Relaxed structures from a DFT study of Si on Al's site next to a vacancy of O in Al2O3 (R-3c)

They can include metastable forms, forms that only their symmetry keeps from distorting, and reference structures, such as a clean host or a free molecule. Many lattices were held, and may come from another functional. Learned potentials proposed many of the starting structures, and made any amorphous part.

A supercell with the defect (75 Al, 113 O and 1 Si atoms, charge -2, net moment 1 μB), relaxed in HSE06:
189
Lattice="4.7596 10.9917 -4.3321 7.1393 -9.6178 -4.3321 -11.8989 -1.374 -4.3321" pbc="T T T"
O 0.742 1.335 -11.634
Al -0.061 -0.068 -11.002
Al 2.314 1.31 -10.717
Al 0.016 -2.76 -10.597
Al -2.394 1.368 -10.571
O -3.096 -5.321 -9.758
O 4.01 1.283 -9.767
O 1.662 2.865 -9.752
O -0.909 -4.104 -9.743
O 1.663 -2.855 -9.738
O -3.112 -2.837 -9.75
O -0.743 -1.293 -9.725
O 4.052 -1.278 -9.693
O -3.314 -0.009 -9.742
O 1.433 -0.032 -9.677
O 6.21 0.005 -9.746
O -3.116 2.864 -9.747
O -0.926 4.112 -9.74
O -3.101 5.38 -9.748
O -0.811 1.234 -9.642
Al -4.748 -5.539 -8.908
Al 0.049 -5.465 -8.908
Al -2.383 -1.376 -8.89
Al 2.384 -1.369 -8.893
Al 7.13 -1.372 -8.905
Al -4.754 2.746 -8.911
Al 0.006 2.726 -8.915
Al 4.739 2.737 -8.925
Al -2.41 6.889 -8.897
Al -2.385 -4.12 -8.427
Al 2.401 -4.111 -8.431
Al -4.742 0 -8.437
Al 0.008 -0.002 -8.392
Al 4.746 -0.001 -8.43
Al 9.514 -0.014 -8.428
Al -2.365 4.127 -8.421
Al 2.371 4.11 -8.44
Al -4.769 8.404 -8.426
Al -4.782 -8.398 -8.318
O -1.756 -8.269 -7.747
O -6.459 -8.371 -7.561
O 0.728 -6.763 -7.583
O -6.235 -5.496 -7.578
O -1.457 -5.486 -7.587
O 3.304 -5.492 -7.58
O -4.036 -4.223 -7.579
O 0.74 -4.232 -7.584
O 5.489 -4.226 -7.587
O -6.409 -2.636 -7.583
O -1.654 -2.644 -7.575
O 3.11 -2.637 -7.567
O 7.867 -2.632 -7.583
O -3.832 -1.375 -7.579
O 5.682 -1.374 -7.575
O 10.439 -1.376 -7.584
O -6.369 -0.115 -7.632
O -1.648 -0.129 -7.554
O 3.108 -0.114 -7.563
O 7.86 -0.119 -7.587
O -4 1.49 -7.6
O 0.733 1.489 -7.561
O 5.481 1.482 -7.593
O 10.2 1.461 -7.552
O 8.034 2.742 -7.584
O -6.169 2.759 -7.619
O -1.451 2.758 -7.56
O 3.299 2.75 -7.582
O -4.009 4.026 -7.581
O 0.73 4.012 -7.582
O 5.478 4.009 -7.6
O -6.402 5.597 -7.575
O -1.645 5.613 -7.58
O 3.105 5.605 -7.595
O -3.833 6.894 -7.583
O 0.922 6.87 -7.581
O -6.428 8.111 -7.559
O -1.639 8.14 -7.567
O -4.074 -6.732 -7.549
O 0.919 -1.383 -7.55
O -4.013 9.677 -7.453
Al -7.076 1.371 -6.771
Al -4.739 5.524 -6.752
Al 4.757 5.496 -6.752
Al -7.148 -6.87 -6.735
Al -2.414 -6.852 -6.748
Al 2.372 -6.875 -6.746
Al -0.002 -2.754 -6.733
Al -4.769 -2.744 -6.737
Al 4.762 -2.746 -6.732
Al 9.518 -2.716 -6.737
Al -2.368 1.372 -6.733
Al 2.385 1.374 -6.722
Al 7.126 1.362 -6.746
Al 0.001 5.498 -6.739
Al -2.395 9.635 -6.735
Al 2.367 -9.618 -6.269
Al -4.775 -5.49 -6.257
Al -0.008 -5.507 -6.272
Al 4.742 -5.493 -6.256
Al 7.134 -1.381 -6.255
Al 0.006 2.748 -6.256
Al 4.758 2.748 -6.268
Al -9.382 2.841 -6.294
Al -4.724 2.777 -6.263
Al -2.376 6.89 -6.259
Al 2.384 6.872 -6.258
Al 7.144 6.861 -6.26
Al -2.379 -1.378 -6.249
Al 2.377 -1.37 -6.241
Al -7.157 -1.347 -6.233
O -7.66 0.181 -5.474
O -7.678 2.737 -5.495
O 4.04 4.255 -5.45
O 4.002 -9.745 -5.412
O 6.312 -8.168 -5.418
O 1.642 -8.132 -5.42
O -0.932 -6.877 -5.441
O 3.815 -6.867 -5.411
O -3.116 -5.598 -5.413
O 1.642 -5.606 -5.422
O 6.384 -5.598 -5.433
O -5.498 -4.01 -5.408
O -0.731 -4.017 -5.422
O 4.021 -4.009 -5.416
O -3.298 -2.752 -5.412
O 1.456 -2.757 -5.419
O 6.218 -2.759 -5.412
O -8.052 -2.735 -5.41
O -5.467 -1.493 -5.419
O -0.735 -1.495 -5.414
O 4.032 -1.487 -5.409
O -3.093 0.113 -5.41
O 1.651 0.119 -5.393
O 6.411 0.103 -5.43
O -5.571 1.409 -5.425
O -0.907 1.372 -5.4
O 3.845 1.364 -5.438
O -3.078 2.647 -5.416
O 1.652 2.637 -5.418
O 6.415 2.637 -5.436
O -0.717 4.238 -5.412
O -5.436 4.267 -5.414
O -3.278 5.51 -5.412
O 1.467 5.495 -5.419
O 6.224 5.484 -5.433
O -0.72 6.757 -5.415
O 4.038 6.764 -5.425
O 1.639 8.346 -5.418
O 6.412 8.274 -5.423
O 3.806 9.603 -5.415
Si -9.845 0.988 -5.023
Al 4.71 -8.261 -4.564
Al -2.383 -4.125 -4.572
Al 2.374 -4.12 -4.571
Al -4.754 0.009 -4.584
Al 4.765 0.006 -4.562
Al -2.365 4.131 -4.572
Al 2.396 4.113 -4.59
Al 4.792 8.257 -4.583
Al 0.003 -0.011 -4.547
Al -7.14 1.365 -4.167
Al 2.362 -6.87 -4.101
Al -0.003 -2.751 -4.097
Al -4.764 -2.745 -4.093
Al 4.758 -2.745 -4.084
Al -2.368 1.377 -4.085
Al 2.395 1.394 -4.051
Al 0.013 5.491 -4.086
Al 4.782 5.505 -4.112
O 3.22 2.897 -3.38
O 3.101 -5.388 -3.253
O 0.914 -4.135 -3.271
O -1.655 -2.864 -3.252
O 3.103 -2.86 -3.252
O -4.027 -1.261 -3.252
O 0.714 -1.272 -3.292
O -1.455 0 -3.251
O 3.125 5.424 -3.273
O -6.209 0.019 -3.249
O 3.311 0.009 -3.244
O -4.013 1.265 -3.238
O 0.741 1.306 -3.19
O -1.656 2.87 -3.248
O 0.937 4.12 -3.249
Al -2.377 -1.369 -2.405
Al 2.346 -1.377 -2.376
Al -0.034 2.787 -2.349
Al 0.015 0.009 -1.873
O 1.572 -0.302 -1.117
